Relaxed crystal structures

Ga2AlAsTe3 (Cm), relaxed in r2SCAN:
{"group": "Cm", "cell": {"a": 13.769, "b": 4.126, "c": 7.22, "beta": 98.88}, "sites": [["Ga", "2a", 0, 0, 0], ["Ga", "2a", 0.2526, 0, 0.7593], ["Al", "2a", 0.4996, 0, 0.5342], ["As", "2a", 0.0688, 0, 0.7035], ["Te", "2a", 0.3128, 0, 0.4437], ["Te", "2a", 0.5755, 0, 0.2088], ["Te", "2a", 0.8079, 0, 0.9864]]}

Ga2AlAsTe3 (P2221), relaxed in r2SCAN:
{"group": "P222_1", "cell": {"a": 5.927, "b": 11.779, "c": 5.808}, "sites": [["Ga", "2d", 0.5, 0.8842, 0.25], ["Ga", "2c", 0, 0.6141, 0.25], ["Al", "2c", 0, 0.1178, 0.25], ["As", "2a", 0.2492, 0, 0], ["Te", "2b", 0.2777, 0.5, 0], ["Te", "4e", 0.7314, 0.2553, 0.0181]]}

CaGa2Te4 (Cccm), relaxed in r2SCAN:
{"group": "Cccm", "cell": {"a": 6.759, "b": 11.487, "c": 11.516}, "sites": [["Ca", "4a", 0, 0, 0.25], ["Ga", "8l", 0.0019, 0.2618, 0], ["Te", "8k", 0.25, 0.25, 0.1767], ["Te", "8l", 0.2303, 0.9255, 0]]}
